Relaxed crystal structures

CsCu(SO4)2 (C2/m), relaxed in r2SCAN+U:
{"group": "C2/m", "cell": {"a": 7.984, "b": 5.2, "c": 8.642, "beta": 97.74}, "sites": [["Cs", "2a", 0, 0, 0], ["Cu", "2c", 0, 0, 0.5], ["S", "4i", 0.381, 0, 0.6752], ["O", "4i", 0.2466, 0, 0.5405], ["O", "4i", 0.3216, 0, 0.827], ["O", "8j", 0.0105, 0.2669, 0.3344]]}

Cs3RaCu4(SO4)8 (P1), relaxed in r2SCAN+U:
{"group": "P1", "cell": {"a": 9.194, "b": 9.653, "c": 9.522, "alpha": 66.23, "beta": 115.02, "gamma": 95.8}, "sites": [["Ra", "1a", 1.0031, 0.0032, -0.0001], ["Cs", "1a", -0.0005, 0.5055, 0.4957], ["Cs", "1a", -0.0024, -0.0036, 0.5076], ["Cs", "1a", 0.0024, 0.4973, 0.0002], ["Cu", "1a", 0.4952, -0.0009, 0.7444], ["Cu", "1a", 0.5028, 0.5003, 0.2502], ["Cu", "1a", 0.5058, 0.0015, 0.2517], ["Cu", "1a", 0.5, 0.5, 0.7494], ["S", "1a", 0.309, 0.1792, 0.3473], ["S", "1a", 0.3247, 0.6873, 0.8543], ["S", "1a", 0.678, 0.3072, 0.6473], ["S", "1a", 0.6965, 0.823, 0.1429], ["S", "1a", 0.3174, 0.1914, 0.8498], ["S", "1a", 0.319, 0.6974, 0.3442], ["S", "1a", 0.6822, 0.3079, 0.1509], ["S", "1a", 0.6794, 0.8088, 0.6532], ["O", "1a", 0.4544, 0.1238, 0.3487], ["O", "1a", 0.452, 0.6275, 0.3438], ["O", "1a", 0.5472, 0.3746, 0.1518], ["O", "1a", 0.5598, 0.8792, 0.1538], ["O", "1a", 0.1583, 0.1442, 0.2315], ["O", "1a", 0.1574, 0.6801, 0.2293], ["O", "1a", 0.841, 0.3342, 0.2589], ["O", "1a", 0.8549, 0.858, 0.2465], ["O", "1a", 0.6557, 0.142, 0.6835], ["O", "1a", 0.6889, 0.6599, 0.1854], ["O", "1a", 0.343, 0.8536, 0.8144], ["O", "1a", 0.3132, 0.3428, 0.304], ["O", "1a", 0.3308, 0.6172, 0.0274], ["O", "1a", 0.3134, 0.1022, 0.5216], ["O", "1a", 0.6754, 0.3824, 0.4761], ["O", "1a", 0.6839, 0.9029, 0.9641], ["O", "1a", 0.4482, 0.1253, 0.841], ["O", "1a", 0.4624, 0.6218, 0.8528], ["O", "1a", 0.544, 0.3758, 0.6504], ["O", "1a", 0.5383, 0.8725, 0.6493], ["O", "1a", 0.1549, 0.1646, 0.7471], ["O", "1a", 0.1685, 0.6681, 0.7359], ["O", "1a", 0.8378, 0.3147, 0.7727], ["O", "1a", 0.8338, 0.8383, 0.7675], ["O", "1a", 0.6726, 0.1394, 0.2058], ["O", "1a", 0.6709, 0.6408, 0.7057], ["O", "1a", 0.3311, 0.8663, 0.2884], ["O", "1a", 0.3301, 0.3587, 0.7971], ["O", "1a", 0.3279, 0.6331, 0.5194], ["O", "1a", 0.3318, 0.1235, 0.0282], ["O", "1a", 0.6713, 0.3704, 0.9741], ["O", "1a", 0.673, 0.8735, 0.479]]}

Cs3PbCu4(SO4)8 (P1), relaxed in r2SCAN+U:
{"group": "P1", "cell": {"a": 9.229, "b": 9.571, "c": 9.523, "alpha": 66.58, "beta": 114.42, "gamma": 95.62}, "sites": [["Pb", "1a", 0.9115, -0.0013, -0.0542], ["Cs", "1a", 0.0065, 0.5007, 0.4973], ["Cs", "1a", -0.0017, -0.0032, 0.4988], ["Cs", "1a", 0.0054, 0.4953, 0.0028], ["Cu", "1a", 0.4847, -0.0013, 0.7398], ["Cu", "1a", 0.5034, 0.5008, 0.2525], ["Cu", "1a", 0.5024, 0.0027, 0.2511], ["Cu", "1a", 0.4999, 0.4997, 0.752], ["S", "1a", 0.3101, 0.1855, 0.3459], ["S", "1a", 0.3195, 0.688, 0.8523], ["S", "1a", 0.6833, 0.3041, 0.6536], ["S", "1a", 0.6941, 0.8194, 0.1434], ["S", "1a", 0.3181, 0.1897, 0.8531], ["S", "1a", 0.324, 0.6954, 0.3476], ["S", "1a", 0.6807, 0.31, 0.1513], ["S", "1a", 0.6752, 0.8114, 0.6501], ["O", "1a", 0.4557, 0.125, 0.3514], ["O", "1a", 0.4602, 0.6255, 0.3497], ["O", "1a", 0.5466, 0.3792, 0.1521], ["O", "1a", 0.5607, 0.8815, 0.1518], ["O", "1a", 0.1613, 0.1512, 0.2337], ["O", "1a", 0.1669, 0.6707, 0.2376], ["O", "1a", 0.8379, 0.3375, 0.257], ["O", "1a", 0.8516, 0.8689, 0.226], ["O", "1a", 0.6625, 0.1331, 0.7002], ["O", "1a", 0.6948, 0.6536, 0.2017], ["O", "1a", 0.3272, 0.8585, 0.7965], ["O", "1a", 0.3202, 0.3504, 0.3031], ["O", "1a", 0.3316, 0.6282, 0.0259], ["O", "1a", 0.314, 0.1139, 0.5206], ["O", "1a", 0.6809, 0.3705, 0.4846], ["O", "1a", 0.6709, 0.884, 0.9588], ["O", "1a", 0.45, 0.122, 0.8452], ["O", "1a", 0.4592, 0.624, 0.852], ["O", "1a", 0.5502, 0.3742, 0.6552], ["O", "1a", 0.5329, 0.8749, 0.6432], ["O", "1a", 0.1592, 0.1621, 0.7501], ["O", "1a", 0.1666, 0.6583, 0.7417], ["O", "1a", 0.8418, 0.3084, 0.7801], ["O", "1a", 0.8271, 0.8481, 0.7632], ["O", "1a", 0.6701, 0.1408, 0.2079], ["O", "1a", 0.6739, 0.6423, 0.71], ["O", "1a", 0.3356, 0.8642, 0.2926], ["O", "1a", 0.3305, 0.3593, 0.7951], ["O", "1a", 0.3328, 0.6308, 0.523], ["O", "1a", 0.3346, 0.1275, 0.0301], ["O", "1a", 0.6693, 0.3707, 0.9752], ["O", "1a", 0.6728, 0.873, 0.4789]]}

Cs3EuCu4(SO4)8 (P1), relaxed in r2SCAN+U:
{"group": "P1", "cell": {"a": 9.179, "b": 9.726, "c": 9.5, "alpha": 65.47, "beta": 115.78, "gamma": 96.29}, "sites": [["Eu", "1a", 1.0156, -0.0004, 0.037], ["Cs", "1a", 0.0013, 0.5106, 0.4952], ["Cs", "1a", -0.0063, -0.0045, 0.5184], ["Cs", "1a", 0.0015, 0.4994, -0.0037], ["Cu", "1a", 0.4913, 0.0003, 0.7398], ["Cu", "1a", 0.5084, 0.5028, 0.2568], ["Cu", "1a", 0.5032, 0.0025, 0.2484], ["Cu", "1a", 0.5002, 0.4997, 0.7523], ["S", "1a", 0.2999, 0.1752, 0.3401], ["S", "1a", 0.327, 0.6858, 0.857], ["S", "1a", 0.6754, 0.3008, 0.6529], ["S", "1a", 0.7077, 0.8357, 0.1376], ["S", "1a", 0.3085, 0.1907, 0.8439], ["S", "1a", 0.3144, 0.7006, 0.3403], ["S", "1a", 0.6861, 0.3096, 0.1574], ["S", "1a", 0.6793, 0.8103, 0.6563], ["O", "1a", 0.4443, 0.1267, 0.3348], ["O", "1a", 0.4458, 0.6335, 0.3361], ["O", "1a", 0.5565, 0.3759, 0.1654], ["O", "1a", 0.5749, 0.8832, 0.1594], ["O", "1a", 0.1465, 0.1474, 0.2153], ["O", "1a", 0.1491, 0.6937, 0.2178], ["O", "1a", 0.8493, 0.3259, 0.2714], ["O", "1a", 0.8712, 0.8678, 0.2425], ["O", "1a", 0.6222, 0.1531, 0.6435], ["O", "1a", 0.6988, 0.675, 0.1716], ["O", "1a", 0.3534, 0.8483, 0.8286], ["O", "1a", 0.3073, 0.3354, 0.3082], ["O", "1a", 0.3316, 0.6084, 0.0309], ["O", "1a", 0.3014, 0.0846, 0.5128], ["O", "1a", 0.687, 0.3963, 0.4889], ["O", "1a", 0.6926, 0.9284, 0.9569], ["O", "1a", 0.4367, 0.127, 0.8304], ["O", "1a", 0.4626, 0.6207, 0.8534], ["O", "1a", 0.5487, 0.3732, 0.6615], ["O", "1a", 0.5364, 0.8708, 0.6515], ["O", "1a", 0.1431, 0.178, 0.7306], ["O", "1a", 0.1682, 0.6741, 0.7328], ["O", "1a", 0.8361, 0.2749, 0.7973], ["O", "1a", 0.8342, 0.8352, 0.7768], ["O", "1a", 0.6662, 0.1446, 0.1982], ["O", "1a", 0.6673, 0.644, 0.7004], ["O", "1a", 0.331, 0.868, 0.293], ["O", "1a", 0.3347, 0.3533, 0.8121], ["O", "1a", 0.323, 0.6272, 0.5165], ["O", "1a", 0.3173, 0.107, 0.0218], ["O", "1a", 0.6772, 0.383, 0.9797], ["O", "1a", 0.6745, 0.8821, 0.4812]]}

Cs3Cu4Hg(SO4)8 (P1), relaxed in r2SCAN+U:
{"group": "P1", "cell": {"a": 9.255, "b": 9.574, "c": 9.721, "alpha": 64.29, "beta": 114.86, "gamma": 101.82}, "sites": [["Hg", "1a", 0.9415, 0.0181, -0.0575], ["Cs", "1a", -0.0074, 0.5029, 0.4994], ["Cs", "1a", 0.0012, 0.0334, 0.507], ["Cs", "1a", -0.0071, 0.5066, -0.0085], ["Cu", "1a", 0.4707, -0.0007, 0.7311], ["Cu", "1a", 0.5, 0.5022, 0.2442], ["Cu", "1a", 0.506, -0.0054, 0.2545], ["Cu", "1a", 0.491, 0.4931, 0.7486], ["S", "1a", 0.3047, 0.1806, 0.3271], ["S", "1a", 0.3236, 0.6687, 0.8509], ["S", "1a", 0.6579, 0.3138, 0.647], ["S", "1a", 0.7265, 0.8236, 0.1758], ["S", "1a", 0.2815, 0.1726, 0.869], ["S", "1a", 0.328, 0.6732, 0.3497], ["S", "1a", 0.6754, 0.3204, 0.1465], ["S", "1a", 0.6787, 0.8151, 0.651], ["O", "1a", 0.445, 0.1037, 0.3563], ["O", "1a", 0.4655, 0.6144, 0.3522], ["O", "1a", 0.5448, 0.3835, 0.1482], ["O", "1a", 0.5861, 0.9044, 0.1367], ["O", "1a", 0.1526, 0.1289, 0.2299], ["O", "1a", 0.1753, 0.6119, 0.2681], ["O", "1a", 0.8318, 0.3796, 0.2246], ["O", "1a", 0.8702, 0.8466, 0.3035], ["O", "1a", 0.6508, 0.1392, 0.7269], ["O", "1a", 0.6887, 0.6557, 0.2125], ["O", "1a", 0.3103, 0.8392, 0.7511], ["O", "1a", 0.3125, 0.3536, 0.2367], ["O", "1a", 0.3587, 0.6482, 0.0238], ["O", "1a", 0.3153, 0.1488, 0.4936], ["O", "1a", 0.6395, 0.3581, 0.4733], ["O", "1a", 0.7557, 0.8861, 1.0135], ["O", "1a", 0.3422, 0.0815, 0.8198], ["O", "1a", 0.4609, 0.6091, 0.8546], ["O", "1a", 0.5221, 0.3711, 0.6482], ["O", "1a", 0.5515, 0.8765, 0.6567], ["O", "1a", 0.1001, 0.1397, 0.8216], ["O", "1a", 0.1734, 0.5964, 0.7821], ["O", "1a", 0.8137, 0.3632, 0.7387], ["O", "1a", 0.8385, 0.8606, 0.7455], ["O", "1a", 0.6798, 0.1479, 0.2386], ["O", "1a", 0.6745, 0.6404, 0.7246], ["O", "1a", 0.3269, 0.846, 0.2619], ["O", "1a", 0.2947, 0.3413, 0.7754], ["O", "1a", 0.3513, 0.6366, 0.5242], ["O", "1a", 0.3533, 0.1371, 0.0462], ["O", "1a", 0.6421, 0.351, 0.9713], ["O", "1a", 0.6617, 0.8659, 0.4764]]}

Cs3Cu4Mn(SO4)8 (P1), relaxed in r2SCAN+U:
{"group": "P1", "cell": {"a": 8.794, "b": 9.885, "c": 9.265, "alpha": 65.02, "beta": 103.13, "gamma": 90.13}, "sites": [["Mn", "1a", 0.8654, 0.0174, 0.8425], ["Cs", "1a", 0.0384, 0.4191, 0.5], ["Cs", "1a", 0.0219, -0.0644, 0.4103], ["Cs", "1a", -0.0324, 0.5509, 0.0038], ["Cu", "1a", 0.4387, 0.0202, 0.7257], ["Cu", "1a", 0.5038, 0.5006, 0.2535], ["Cu", "1a", 0.4958, -0.0053, 0.2481], ["Cu", "1a", 0.5152, 0.5162, 0.7528], ["S", "1a", 0.3024, 0.2149, 0.3525], ["S", "1a", 0.3284, 0.6989, 0.8858], ["S", "1a", 0.6618, 0.294, 0.6339], ["S", "1a", 0.7134, 0.7751, 0.1741], ["S", "1a", 0.2318, 0.1333, 0.9039], ["S", "1a", 0.3391, 0.6905, 0.3935], ["S", "1a", 0.6595, 0.3007, 0.1171], ["S", "1a", 0.6831, 0.8492, 0.6197], ["O", "1a", 0.4308, 0.1349, 0.3347], ["O", "1a", 0.4724, 0.625, 0.3618], ["O", "1a", 0.5304, 0.376, 0.1443], ["O", "1a", 0.5761, 0.8795, 0.144], ["O", "1a", 0.1544, 0.2396, 0.2324], ["O", "1a", 0.1883, 0.7004, 0.2854], ["O", "1a", 0.8067, 0.2726, 0.2383], ["O", "1a", 0.8178, 0.7246, 0.3359], ["O", "1a", 0.6154, 0.1377, 0.671], ["O", "1a", 0.6541, 0.643, 0.1452], ["O", "1a", 0.3572, 0.8535, 0.8702], ["O", "1a", 0.3506, 0.3576, 0.3579], ["O", "1a", 0.3213, 0.6114, 0.0612], ["O", "1a", 0.2675, 0.1212, 0.5174], ["O", "1a", 0.6738, 0.3718, 0.4612], ["O", "1a", 0.7978, 0.8528, 1.043], ["O", "1a", 0.3536, 0.1448, 0.8103], ["O", "1a", 0.4602, 0.634, 0.8564], ["O", "1a", 0.5467, 0.3738, 0.6676], ["O", "1a", 0.5405, 0.89, 0.6569], ["O", "1a", 0.0982, 0.0608, 0.845], ["O", "1a", 0.1773, 0.7044, 0.7795], ["O", "1a", 0.8217, 0.2649, 0.742], ["O", "1a", 0.8268, 0.8888, 0.7093], ["O", "1a", 0.6027, 0.1613, 0.1071], ["O", "1a", 0.6974, 0.6882, 0.6664], ["O", "1a", 0.382, 0.8389, 0.3878], ["O", "1a", 0.1834, 0.2848, 0.8738], ["O", "1a", 0.3302, 0.5999, 0.5677], ["O", "1a", 0.2945, 0.0336, 0.0816], ["O", "1a", 0.6816, 0.3977, 0.9497], ["O", "1a", 0.6793, 0.9373, 0.4413]]}

Cs3CaCu4(SO4)8 (P1), relaxed in r2SCAN+U:
{"group": "P1", "cell": {"a": 9.068, "b": 9.73, "c": 9.488, "alpha": 65.78, "beta": 115.39, "gamma": 95.46}, "sites": [["Ca", "1a", 1.0041, 0.0215, 0.0503], ["Cs", "1a", 0.0033, 0.5168, 0.4995], ["Cs", "1a", -0.0117, -0.0065, 0.5252], ["Cs", "1a", 0.0007, 0.5042, 0], ["Cu", "1a", 0.4891, 0, 0.7388], ["Cu", "1a", 0.5115, 0.5016, 0.264], ["Cu", "1a", 0.4937, 0.001, 0.2424], ["Cu", "1a", 0.5007, 0.4994, 0.7562], ["S", "1a", 0.2939, 0.175, 0.341], ["S", "1a", 0.3285, 0.6873, 0.8637], ["S", "1a", 0.6762, 0.2944, 0.6573], ["S", "1a", 0.7119, 0.8406, 0.1332], ["S", "1a", 0.306, 0.1947, 0.8406], ["S", "1a", 0.3125, 0.6972, 0.3424], ["S", "1a", 0.6849, 0.3065, 0.1618], ["S", "1a", 0.6736, 0.8063, 0.6518], ["O", "1a", 0.4366, 0.1217, 0.3334], ["O", "1a", 0.4536, 0.6327, 0.3456], ["O", "1a", 0.5536, 0.3744, 0.17], ["O", "1a", 0.5752, 0.8861, 0.1542], ["O", "1a", 0.137, 0.1505, 0.2159], ["O", "1a", 0.151, 0.6718, 0.2317], ["O", "1a", 0.8491, 0.3207, 0.277], ["O", "1a", 0.8748, 0.8792, 0.2346], ["O", "1a", 0.6165, 0.1523, 0.6381], ["O", "1a", 0.7109, 0.6796, 0.172], ["O", "1a", 0.3525, 0.8504, 0.8307], ["O", "1a", 0.3038, 0.3343, 0.3097], ["O", "1a", 0.3349, 0.6138, 0.0382], ["O", "1a", 0.2952, 0.0854, 0.513], ["O", "1a", 0.6944, 0.391, 0.4979], ["O", "1a", 0.696, 0.9313, 0.9522], ["O", "1a", 0.4392, 0.1278, 0.8332], ["O", "1a", 0.466, 0.6198, 0.861], ["O", "1a", 0.5505, 0.3709, 0.6664], ["O", "1a", 0.5294, 0.8689, 0.6476], ["O", "1a", 0.1423, 0.1881, 0.7193], ["O", "1a", 0.1686, 0.6737, 0.7419], ["O", "1a", 0.8368, 0.2585, 0.8071], ["O", "1a", 0.8294, 0.8348, 0.7668], ["O", "1a", 0.6632, 0.1426, 0.2009], ["O", "1a", 0.6677, 0.6388, 0.7053], ["O", "1a", 0.3122, 0.8679, 0.2739], ["O", "1a", 0.3357, 0.3552, 0.8157], ["O", "1a", 0.3276, 0.6374, 0.5209], ["O", "1a", 0.3068, 0.1103, 0.0149], ["O", "1a", 0.6779, 0.3798, 0.9852], ["O", "1a", 0.6632, 0.8714, 0.4748]]}

Cs3SrCu4(SO4)8 (P1), relaxed in r2SCAN+U:
{"group": "P1", "cell": {"a": 9.19, "b": 9.727, "c": 9.505, "alpha": 65.43, "beta": 115.91, "gamma": 96.46}, "sites": [["Sr", "1a", 1.0135, -0.001, 0.0345], ["Cs", "1a", 0.0008, 0.51, 0.4958], ["Cs", "1a", -0.0062, -0.005, 0.5185], ["Cs", "1a", 0.0014, 0.4984, -0.0021], ["Cu", "1a", 0.4906, 0, 0.741], ["Cu", "1a", 0.508, 0.5024, 0.2579], ["Cu", "1a", 0.5035, 0.002, 0.2505], ["Cu", "1a", 0.4998, 0.4994, 0.7536], ["S", "1a", 0.3, 0.1745, 0.3409], ["S", "1a", 0.3264, 0.685, 0.8579], ["S", "1a", 0.6749, 0.301, 0.6542], ["S", "1a", 0.7069, 0.8351, 0.1393], ["S", "1a", 0.3078, 0.1898, 0.8455], ["S", "1a", 0.3145, 0.7, 0.3417], ["S", "1a", 0.6858, 0.3094, 0.1587], ["S", "1a", 0.6797, 0.8107, 0.6587], ["O", "1a", 0.4447, 0.1264, 0.3365], ["O", "1a", 0.4454, 0.6327, 0.3374], ["O", "1a", 0.5565, 0.3756, 0.1667], ["O", "1a", 0.5746, 0.8826, 0.1614], ["O", "1a", 0.147, 0.1467, 0.2157], ["O", "1a", 0.1492, 0.6931, 0.2189], ["O", "1a", 0.8492, 0.326, 0.2726], ["O", "1a", 0.8706, 0.8665, 0.2444], ["O", "1a", 0.6218, 0.153, 0.6453], ["O", "1a", 0.697, 0.6746, 0.1723], ["O", "1a", 0.3528, 0.8476, 0.8296], ["O", "1a", 0.3077, 0.3347, 0.3094], ["O", "1a", 0.3312, 0.6075, 0.0319], ["O", "1a", 0.3011, 0.0838, 0.5134], ["O", "1a", 0.6863, 0.3963, 0.4901], ["O", "1a", 0.6917, 0.9284, 0.9585], ["O", "1a", 0.435, 0.1266, 0.8308], ["O", "1a", 0.4618, 0.6203, 0.8543], ["O", "1a", 0.5485, 0.3732, 0.663], ["O", "1a", 0.5367, 0.8707, 0.6536], ["O", "1a", 0.1418, 0.1764, 0.7334], ["O", "1a", 0.1675, 0.6732, 0.7337], ["O", "1a", 0.8357, 0.2755, 0.7984], ["O", "1a", 0.8345, 0.8362, 0.7795], ["O", "1a", 0.666, 0.1444, 0.1998], ["O", "1a", 0.668, 0.6444, 0.7029], ["O", "1a", 0.3318, 0.8671, 0.2951], ["O", "1a", 0.3338, 0.3526, 0.8129], ["O", "1a", 0.323, 0.6262, 0.5179], ["O", "1a", 0.3178, 0.1061, 0.0238], ["O", "1a", 0.6765, 0.3827, 0.9809], ["O", "1a", 0.6751, 0.8826, 0.4837]]}

Cs3BaCu4(SO4)8 (P1), relaxed in r2SCAN+U:
{"group": "P1", "cell": {"a": 9.181, "b": 9.669, "c": 9.517, "alpha": 66.01, "beta": 115.35, "gamma": 96.14}, "sites": [["Ba", "1a", 1.006, 0.0029, 0.0061], ["Cs", "1a", -0.0005, 0.5073, 0.4947], ["Cs", "1a", -0.0037, -0.004, 0.5107], ["Cs", "1a", 0.0021, 0.4969, 0], ["Cu", "1a", 0.4936, -0.0003, 0.743], ["Cu", "1a", 0.504, 0.5012, 0.2516], ["Cu", "1a", 0.5059, 0.0017, 0.2518], ["Cu", "1a", 0.4992, 0.5, 0.7498], ["S", "1a", 0.3066, 0.1774, 0.3454], ["S", "1a", 0.3248, 0.6864, 0.855], ["S", "1a", 0.6769, 0.3064, 0.6484], ["S", "1a", 0.7, 0.8275, 0.1412], ["S", "1a", 0.3136, 0.1911, 0.8487], ["S", "1a", 0.3171, 0.6988, 0.3421], ["S", "1a", 0.6833, 0.3084, 0.1529], ["S", "1a", 0.6798, 0.8093, 0.6556], ["O", "1a", 0.4527, 0.1237, 0.3468], ["O", "1a", 0.4499, 0.6293, 0.3416], ["O", "1a", 0.5493, 0.3748, 0.1551], ["O", "1a", 0.5644, 0.8807, 0.1557], ["O", "1a", 0.1553, 0.1446, 0.2259], ["O", "1a", 0.1542, 0.6832, 0.2256], ["O", "1a", 0.8435, 0.3339, 0.2613], ["O", "1a", 0.8605, 0.8607, 0.246], ["O", "1a", 0.646, 0.1451, 0.6711], ["O", "1a", 0.6905, 0.6653, 0.1792], ["O", "1a", 0.3459, 0.8516, 0.8191], ["O", "1a", 0.3124, 0.3401, 0.306], ["O", "1a", 0.3302, 0.6139, 0.0283], ["O", "1a", 0.3089, 0.0963, 0.5188], ["O", "1a", 0.6788, 0.3886, 0.4791], ["O", "1a", 0.6871, 0.9129, 0.9621], ["O", "1a", 0.4426, 0.1258, 0.8373], ["O", "1a", 0.462, 0.621, 0.8532], ["O", "1a", 0.5442, 0.3755, 0.6526], ["O", "1a", 0.5376, 0.8717, 0.6508], ["O", "1a", 0.149, 0.1653, 0.7467], ["O", "1a", 0.1676, 0.6695, 0.7346], ["O", "1a", 0.8375, 0.3047, 0.7802], ["O", "1a", 0.8343, 0.8393, 0.7712], ["O", "1a", 0.6726, 0.1401, 0.2071], ["O", "1a", 0.6715, 0.6414, 0.7077], ["O", "1a", 0.33, 0.8676, 0.2867], ["O", "1a", 0.328, 0.3581, 0.7975], ["O", "1a", 0.3266, 0.6334, 0.5179], ["O", "1a", 0.3297, 0.1213, 0.0282], ["O", "1a", 0.6713, 0.3717, 0.9753], ["O", "1a", 0.6734, 0.8745, 0.4811]]}

Cs3RbCu4(SO4)8 (P-1), relaxed in r2SCAN+U:
{"group": "P-1", "cell": {"a": 9.298, "b": 9.516, "c": 9.524, "alpha": 66.15, "beta": 65.87, "gamma": 84.04}, "sites": [["Cs", "1a", 0, 0, 0], ["Cs", "1b", 0, 0, 0.5], ["Cs", "1c", 0, 0.5, 0], ["Rb", "1g", 0, 0.5, 0.5], ["Cu", "2i", 0.4995, 0.0001, 0.7503], ["Cu", "2i", 0.4996, 0.5001, 0.7503], ["S", "2i", 0.3212, 0.3106, 0.6469], ["S", "2i", 0.3222, 0.8083, 0.1492], ["S", "2i", 0.3229, 0.3103, 0.1487], ["S", "2i", 0.3236, 0.8098, 0.6473], ["O", "2i", 0.1668, 0.3409, 0.7516], ["O", "2i", 0.1682, 0.837, 0.2561], ["O", "2i", 0.1705, 0.3416, 0.2557], ["O", "2i", 0.1701, 0.84, 0.7534], ["O", "2i", 0.3312, 0.1396, 0.7046], ["O", "2i", 0.3315, 0.6372, 0.2074], ["O", "2i", 0.3316, 0.1393, 0.2064], ["O", "2i", 0.3324, 0.372, 0.9731], ["O", "2i", 0.3316, 0.3734, 0.4709], ["O", "2i", 0.3329, 0.6389, 0.7047], ["O", "2i", 0.3328, 0.8708, 0.9731], ["O", "2i", 0.334, 0.8718, 0.4715], ["O", "2i", 0.4568, 0.377, 0.6479], ["O", "2i", 0.4584, 0.8757, 0.1483], ["O", "2i", 0.4596, 0.8765, 0.6472], ["O", "2i", 0.4605, 0.3765, 0.1467]]}
